Relaxed structures: Fe11Ge5

One point defect at a time was put into Fe11Ge5: Fe vacancy (next to 8 Fe); Ge vacancy (site 1 of 3); Fe-on-Ge antisite (site 2 of 3). The perfect cell has 32 atoms. Its lattice was held, and the atoms relaxed.

Fe11Ge5 (Pm-3m), spin-polarized, relaxed in r2SCAN:
{"group": "Pm-3m", "cell": {"a": 5.796}, "sites": [["Fe", "3c", 0, 0.5, 0.5], ["Fe", "8g", 0.2455, 0.2455, 0.2455], ["Ge", "1a", 0, 0, 0], ["Ge", "1b", 0.5, 0.5, 0.5], ["Ge", "3d", 0, 0, 0.5]]}

Fe11Ge5 (Pm-3m), spin-polarized, relaxed in PBEsol:
{"group": "Pm-3m", "cell": {"a": 5.638}, "sites": [["Fe", "3c", 0, 0.5, 0.5], ["Fe", "8g", 0.2493, 0.2493, 0.2493], ["Ge", "1a", 0, 0, 0], ["Ge", "1b", 0.5, 0.5, 0.5], ["Ge", "3d", 0, 0, 0.5]]}

A neutral Fe vacancy (next to 8 Fe) in Fe11Ge5 (Pm-3m), 32-atom cell, spin-polarized, relaxed in r2SCAN:
{"group": "I4/mmm", "cell": {"a": 8.196, "c": 11.592}, "sites": [["Fe", "2b", 0, 0, 0.5], ["Fe", "8f", 0.25, 0.25, 0.25], ["Fe", "16n", 0, 0.2261, 0.1141], ["Fe", "16n", 0, 0.2605, 0.373], ["Ge", "4c", 0, 0.5, 0], ["Ge", "4d", 0, 0.5, 0.25], ["Ge", "4e", 0, 0, 0.2675], ["Ge", "8h", 0.2362, 0.2362, 0.5]]}

A neutral Fe vacancy (next to 8 Fe) in Fe11Ge5 (Pm-3m), 32-atom cell, spin-polarized, relaxed in PBEsol:
{"group": "I4/mmm", "cell": {"a": 7.974, "c": 11.276}, "sites": [["Fe", "2b", 0, 0, 0.5], ["Fe", "8f", 0.25, 0.25, 0.25], ["Fe", "16n", 0, 0.2503, 0.3755], ["Fe", "16n", 0, 0.251, 0.1237], ["Ge", "4c", 0, 0.5, 0], ["Ge", "4d", 0, 0.5, 0.25], ["Ge", "4e", 0, 0, 0.247], ["Ge", "8h", 0.2479, 0.2479, 0]]}

A neutral Ge vacancy (site 1 of 3) in Fe11Ge5 (Pm-3m), 32-atom cell, spin-polarized, relaxed in r2SCAN:
{"group": "Fm-3m", "cell": {"a": 11.592}, "sites": [["Fe", "24d", 0, 0.25, 0.25], ["Fe", "32f", 0.1195, 0.1195, 0.1195], ["Fe", "32f", 0.1234, 0.1234, 0.3766], ["Ge", "4b", 0, 0, 0.5], ["Ge", "8c", 0.25, 0.25, 0.25], ["Ge", "24e", 0, 0, 0.249]]}

A neutral Ge vacancy (site 1 of 3) in Fe11Ge5 (Pm-3m), 32-atom cell, spin-polarized, relaxed in PBEsol:
{"group": "Fm-3m", "cell": {"a": 11.276}, "sites": [["Fe", "24d", 0, 0.25, 0.25], ["Fe", "32f", 0.1241, 0.1241, 0.3759], ["Fe", "32f", 0.1245, 0.1245, 0.1245], ["Ge", "4b", 0, 0, 0.5], ["Ge", "8c", 0.25, 0.25, 0.25], ["Ge", "24e", 0, 0, 0.244]]}

A neutral Fe-on-Ge antisite (site 2 of 3) in Fe11Ge5 (Pm-3m), 32-atom cell, spin-polarized, relaxed in r2SCAN:
{"group": "Fm-3m", "cell": {"a": 11.592}, "sites": [["Fe", "4a", 0, 0, 0], ["Fe", "24e", 0, 0, 0.2511], ["Fe", "32f", 0.1252, 0.1252, 0.1252], ["Fe", "32f", 0.1268, 0.1268, 0.3732], ["Ge", "4b", 0, 0, 0.5], ["Ge", "8c", 0.25, 0.25, 0.25], ["Ge", "24d", 0, 0.25, 0.25]]}

A neutral Fe-on-Ge antisite (site 2 of 3) in Fe11Ge5 (Pm-3m), 32-atom cell, spin-polarized, relaxed in PBEsol:
{"group": "Fm-3m", "cell": {"a": 11.276}, "sites": [["Fe", "4a", 0, 0, 0], ["Fe", "24e", 0, 0, 0.2486], ["Fe", "32f", 0.1245, 0.1245, 0.1245], ["Fe", "32f", 0.1255, 0.1255, 0.3745], ["Ge", "4b", 0, 0, 0.5], ["Ge", "8c", 0.25, 0.25, 0.25], ["Ge", "24d", 0, 0.25, 0.25]]}
